Relaxed crystal structures

Mg2HfVN4 (I-4m2), relaxed in r2SCAN:
{"group": "I-4m2", "cell": {"a": 4.35, "c": 8.685}, "sites": [["V", "2a", 0, 0, 0], ["Mg", "2b", 0, 0, 0.5], ["Hf", "2c", 0, 0.5, 0.25], ["Mg", "2d", 0, 0.5, 0.75], ["N", "4e", 0, 0, 0.2298], ["N", "4f", 0, 0.5, 0.004]]}

Hf2VN4 (Fd-3m), relaxed in r2SCAN:
{"group": "Fd-3m", "origin": 2, "cell": {"a": 8.758}, "sites": [["V", "8a", 0.125, 0.125, 0.125], ["Hf", "16d", 0.5, 0.5, 0.5], ["N", "32e", 0.249, 0.249, 0.249]]}

Mg4Hf3VN8 (R-3m), relaxed in r2SCAN:
{"group": "R-3m", "cell": {"a": 6.256, "c": 15.259}, "sites": [["V", "3a", 0, 0, 0], ["Hf", "9e", 0.5, 0, 0], ["Mg", "3b", 0, 0, 0.5], ["Mg", "9d", 0.5, 0, 0.5], ["N", "6c", 0, 0, 0.2534], ["N", "18h", 0.1623, 0.8377, 0.078]]}

Mg4Hf3V2N9 (C2/m), relaxed in r2SCAN:
{"group": "C2/m", "cell": {"a": 9.877, "b": 4.382, "c": 9.26, "beta": 109.55}, "sites": [["Hf", "2a", 0, 0, 0], ["V", "4i", 0.3282, 0, 0.1012], ["Mg", "4i", 0.6633, 0, 0.2219], ["Mg", "4i", -0.0052, 0, 0.3296], ["Hf", "4i", 0.3324, 0, 0.4382], ["N", "2b", 0, 0.5, 0], ["N", "4i", 0.8272, 0, 0.0982], ["N", "4i", 0.174, 0, 0.2152], ["N", "4i", 0.49, 0, 0.3263], ["N", "4i", 0.829, 0, 0.4475]]}

Mg4Hf2TaV2N9 (C2/m), relaxed in r2SCAN:
{"group": "C2/m", "cell": {"a": 9.827, "b": 4.33, "c": 9.268, "beta": 109.6}, "sites": [["Ta", "2a", 0, 0, 0], ["V", "4i", 0.3283, 0, 0.1028], ["Mg", "4i", 0.6627, 0, 0.2222], ["Mg", "4i", 0.9955, 0, 0.3292], ["Hf", "4i", 0.3339, 0, 0.4392], ["N", "2b", 0, 0.5, 0], ["N", "4i", 0.8333, 0, 0.1015], ["N", "4i", 0.1656, 0, 0.2103], ["N", "4i", 0.4937, 0, 0.3302], ["N", "4i", 0.8278, 0, 0.445]]}

Mg2Hf2VN5 (C2/m), relaxed in r2SCAN:
{"group": "C2/m", "cell": {"a": 9.925, "b": 4.368, "c": 9.83, "beta": 89.99}, "sites": [["V", "4i", 0.1535, 0, 0.0437], ["Mg", "4i", 0.4529, 0, 0.1432], ["Hf", "4i", 0.7539, 0, 0.243], ["Hf", "4i", 0.0505, 0, 0.3473], ["Mg", "4i", 0.3497, 0, 0.451], ["N", "4i", 0.657, 0, 0.0456], ["N", "4i", 0.9525, 0, 0.1461], ["N", "4i", 0.2479, 0, 0.2455], ["N", "4i", 0.5593, 0, 0.3442], ["N", "4i", 0.8565, 0, 0.4472]]}

Mg4Hf4V3N11 (C2/m), relaxed in r2SCAN:
{"group": "C2/m", "cell": {"a": 9.852, "b": 4.351, "c": 11.133, "beta": 105.25}, "sites": [["V", "2a", 0, 0, 0], ["V", "4i", 0.7259, 0, 0.0796], ["Mg", "4i", 0.4528, 0, 0.1752], ["Hf", "4i", 0.1749, 0, 0.2624], ["Hf", "4i", 0.9076, 0, 0.3604], ["Mg", "4i", 0.6374, 0, 0.4558], ["N", "2b", 0, 0.5, 0], ["N", "4i", 0.2221, 0, 0.0827], ["N", "4i", 0.9494, 0, 0.1772], ["N", "4i", 0.6827, 0, 0.2652], ["N", "4i", 0.3983, 0, 0.3576], ["N", "4i", 0.13, 0, 0.4508]]}

MgHfVN3 (C2/m), relaxed in r2SCAN:
{"group": "C2/m", "cell": {"a": 9.833, "b": 4.331, "c": 12.314, "beta": 108.73}, "sites": [["V", "4i", 0.1663, 0, 0.0359], ["V", "4i", 0.4899, 0, 0.1108], ["Mg", "4i", 0.8318, 0, 0.2009], ["Hf", "4i", 0.1653, 0, 0.2794], ["Hf", "4i", 0.4997, 0, 0.3719], ["Mg", "4i", 0.8327, 0, 0.4592], ["N", "4i", 0.663, 0, 0.0394], ["N", "4i", 0.0002, 0, 0.1157], ["N", "4i", 0.3343, 0, 0.201], ["N", "4i", 0.6605, 0, 0.2835], ["N", "4i", 0.0063, 0, 0.3685], ["N", "4i", 0.3375, 0, 0.4549]]}
